Relaxed surfaces of K6OTe2 (Fm-3m)

Miller indices refer to the conventional cell with roughly a = 10.4 Å. A slab's termination, or an adsorbate's site, needn't be the most stable one. Unless it was free, the lattice is the bulk crystal's, which may come from another functional.

A (111) slab (18 K, 3 O and 6 Te atoms), relaxed in r2SCAN+rVV10:
27
Lattice="7.4688 0 0 -3.7344 6.4682 0 0 0 30.8057" pbc="T T F"
K 0 2.143 7.926
Te 3.734 2.156 7.941
K -1.879 5.397 7.926
K 1.879 5.397 7.926
O 0 0 9.179
K 1.737 1.003 10.719
K 5.732 1.003 10.719
K 3.734 4.463 10.719
Te 0 4.312 10.868
Te 0 0 13.865
K -1.757 3.298 13.971
K 1.757 3.298 13.971
K 0 6.341 13.971
O 0 4.312 15.403
K 0 2.283 16.835
K -1.757 5.327 16.835
K 1.757 5.327 16.835
Te 3.734 2.156 16.94
Te 0 4.312 19.937
K 1.998 1.153 20.087
K 5.471 1.153 20.087
K 3.734 4.161 20.087
O 3.734 2.156 21.627
Te 0 0 22.865
K 3.734 0.013 22.88
K 1.879 3.227 22.88
K 5.59 3.227 22.88

A (331) slab (30 K, 5 O and 10 Te atoms), relaxed in r2SCAN+rVV10:
45
Lattice="7.4688 0 0 3.7344 16.2779 0 0 0 28.6688" pbc="T T F"
K 2.036 1.428 7.95
K 5.432 1.428 7.95
Te 3.734 4.337 9.003
K 7.469 4.252 9.05
O 7.469 1.733 9.287
K 3.734 15.597 10.174
Te 7.469 15.647 10.177
K 1.875 7.306 10.257
K 5.594 7.306 10.257
K 1.71 2.145 11.223
K 5.759 2.145 11.223
Te 7.469 10.146 11.47
K 3.734 10.256 11.5
O 3.734 7.778 11.823
Te 7.469 5.115 12.55
K 3.734 5.349 12.477
K 5.77 13.289 12.559
K 9.167 13.289 12.559
K 1.993 8.132 13.617
K 5.475 8.132 13.617
Te 7.469 0.006 13.674
K 7.469 16.128 13.77
O 7.469 13.708 14.334
K 7.469 11.288 14.899
Te 3.734 11.131 14.995
K 1.741 3.005 15.052
K 5.728 3.005 15.052
Te 3.734 6.022 16.119
K 5.77 14.127 16.11
K 9.167 14.127 16.11
K 7.469 5.789 16.192
O 7.469 3.359 16.846
K 7.469 0.881 17.169
Te 3.734 0.992 17.198
K 5.444 8.992 17.446
K 9.494 8.992 17.446
K 1.86 3.831 18.412
K 5.609 3.831 18.412
K 3.734 11.819 18.495
Te 7.469 11.768 18.492
O 3.734 9.405 19.382
K 3.734 6.886 19.619
Te 7.469 6.8 19.666
K 5.771 9.709 20.719
K 9.167 9.709 20.719

A (210) slab (30 K, 5 O and 10 Te atoms), relaxed in r2SCAN+rVV10 with the first 13 atoms held:
45
Lattice="10.5625 0 0 -5.2813 11.8092 0 0 0 27.3692" pbc="T T F"
K 0 2.22 12.433
Te -2.641 8.266 12.504
Te 2.641 8.266 12.504
K 5.281 2.504 12.575
K 5.281 10.699 13.542
K 2.8 4.724 13.685
O 5.281 4.724 13.685
K 7.763 4.724 13.685
K 0 10.557 13.827
K 5.281 6.943 14.794
Te 2.641 1.181 14.866
Te 7.922 1.181 14.866
K 0 7.228 14.937
K 1.171 8.215 6.894
K 0.19 4.63 8.023
Te 2.216 11.121 8.099
K 5.704 2.195 8.442
O -0.083 7.012 8.614
K -0.277 1.207 9.071
K -2.456 6.933 9.204
Te 2.735 3.252 10.069
K 0.257 9.098 10.088
K 4.757 9.562 10.171
Te 8.129 3.723 10.319
K 0.523 5.981 10.891
O 5.239 11.771 11.254
K 5.176 5.777 11.382
K -2.847 11.781 11.425
K 8.006 0.162 11.452
K 2.556 9.286 15.918
K -2.434 9.476 15.944
K 5.387 3.67 15.987
O 0.042 9.486 16.115
K -0.523 3.466 16.479
Te 2.434 5.724 17.05
K 0.525 11.694 17.198
K 10.306 0.35 17.281
Te -2.735 6.196 17.3
K 2.456 2.515 18.165
K 0.277 8.24 18.299
O 0.083 2.436 18.756
K 4.859 7.253 18.927
K -0.19 4.818 19.346
Te 3.065 10.136 19.271
K 9.392 1.233 20.475

A (221) slab (36 K, 6 O and 12 Te atoms), relaxed in r2SCAN+rVV10 with the first 22 atoms held:
54
Lattice="7.4688 0 0 0 22.4065 0 0 0 27.671" pbc="T T F"
K 3.734 3.884 12.022
Te 0 3.734 12.075
K 0 14.788 12.128
Te 3.734 14.938 12.075
K 1.98 6.809 12.849
K 5.489 6.809 12.849
O 0 12.448 12.955
K 1.98 18.087 13.061
K 5.489 18.087 13.061
Te 3.734 9.958 13.835
K 0 10.108 13.782
Te 0 21.162 13.835
K 3.734 21.012 13.888
K 1.755 13.033 14.61
K 5.714 13.033 14.61
O 3.734 18.672 14.716
K 1.755 1.905 14.822
K 5.714 1.905 14.822
K 3.734 16.332 15.543
K 0 4.829 15.649
Te 3.734 4.979 15.596
Te 0 16.182 15.596
K 2.037 21.938 7.942
K 5.432 21.938 7.942
K 0 2.458 8.696
Te 3.734 2.557 8.668
O 0 22.393 9.238
K 1.882 5.624 9.593
K 5.587 5.624 9.593
K 0 20.081 10.393
Te 3.734 20.204 10.413
Te 0 8.656 10.457
K 3.734 8.673 10.486
K 1.702 0.618 11.11
K 5.767 0.618 11.11
O 3.734 6.252 11.12
K 1.854 11.825 11.39
K 5.614 11.825 11.39
K 1.88 19.295 16.281
K 5.589 19.295 16.281
O 0 2.462 16.551
K 2.032 8.096 16.561
K 5.437 8.096 16.561
K 0 0.041 17.185
Te 3.734 0.058 17.214
Te 0 10.916 17.258
K 3.734 11.039 17.278
K 1.852 3.089 18.078
K 5.616 3.089 18.078
O 3.734 8.727 18.433
Te 0 6.156 19.003
K 3.734 6.255 18.975
K 1.697 9.182 19.729
K 5.772 9.182 19.729

A (110) slab (18 K, 3 O and 6 Te atoms), relaxed in r2SCAN+rVV10:
27
Lattice="7.4688 0 0 0 10.5625 0 0 0 26.5384" pbc="T T F"
K 2.033 0 7.971
K 5.436 0 7.971
O 0 0 9.349
K 0 2.529 9.686
Te 3.734 2.516 9.672
K 0 8.034 9.686
Te 3.734 8.046 9.672
K 1.715 0 11.316
K 5.754 0 11.316
K 2.032 5.281 11.45
K 5.436 5.281 11.45
Te 0 2.624 13.269
K 3.734 2.799 13.269
O 3.734 5.281 13.269
K 3.734 7.764 13.269
Te 0 7.939 13.269
K 2.032 5.281 15.088
K 5.436 5.281 15.088
K 1.715 0 15.223
K 5.754 0 15.223
K 0 2.529 16.852
Te 3.734 2.516 16.866
K 0 8.034 16.852
Te 3.734 8.046 16.866
O 0 0 17.19
K 2.033 0 18.568
K 5.436 0 18.568

A (310) slab (42 K, 7 O and 14 Te atoms), relaxed in r2SCAN+rVV10:
63
Lattice="10.5625 0 0 0 16.7008 0 0 0 27.15" pbc="T T F"
K 5.281 16.647 7.766
K 0 7.181 8.176
O 0 9.681 8.576
K 2.456 9.59 8.683
K 8.106 9.59 8.683
K 5.281 4.317 8.765
Te 2.738 1.836 8.867
Te 7.825 1.836 8.867
K 0 12.072 9.263
K 0 3.903 9.434
K 5.281 12.725 9.514
O 5.281 15.105 9.948
K 2.796 15.377 10.232
K 7.767 15.377 10.232
Te 2.628 6.663 10.45
Te 7.935 6.663 10.45
K 5.281 0.806 11.044
K 0 1.03 11.042
K 0 9.152 11.039
K 5.281 8.974 11.157
Te 2.64 11.763 11.568
Te 7.922 11.763 11.568
O 0 3.333 11.996
K 2.489 3.354 11.953
K 8.074 3.354 11.953
K 5.281 14.382 12.435
K 0 5.637 12.733
K 5.281 5.944 12.885
K 0 14.264 12.864
Te 2.691 0 13.575
Te 7.872 0 13.575
K 2.816 8.35 13.575
O 5.281 8.35 13.575
K 7.746 8.35 13.575
K 0 2.436 14.286
K 5.281 10.757 14.265
K 0 11.063 14.417
K 5.281 2.319 14.715
K 2.489 13.347 15.197
K 8.074 13.347 15.197
O 0 13.368 15.154
Te 2.64 4.938 15.583
Te 7.922 4.938 15.583
K 5.281 7.727 15.993
K 0 7.548 16.111
K 0 15.67 16.108
K 5.281 15.895 16.106
Te 2.628 10.038 16.7
Te 7.935 10.038 16.7
K 2.796 1.323 16.918
K 7.767 1.323 16.918
O 5.281 1.596 17.202
K 5.281 3.975 17.636
K 0 12.797 17.716
K 0 4.629 17.887
Te 2.738 14.865 18.283
Te 7.825 14.865 18.283
K 5.281 12.384 18.385
K 2.456 7.111 18.467
K 8.106 7.111 18.467
O 0 7.02 18.574
K 0 9.519 18.974
K 5.281 0.054 19.384
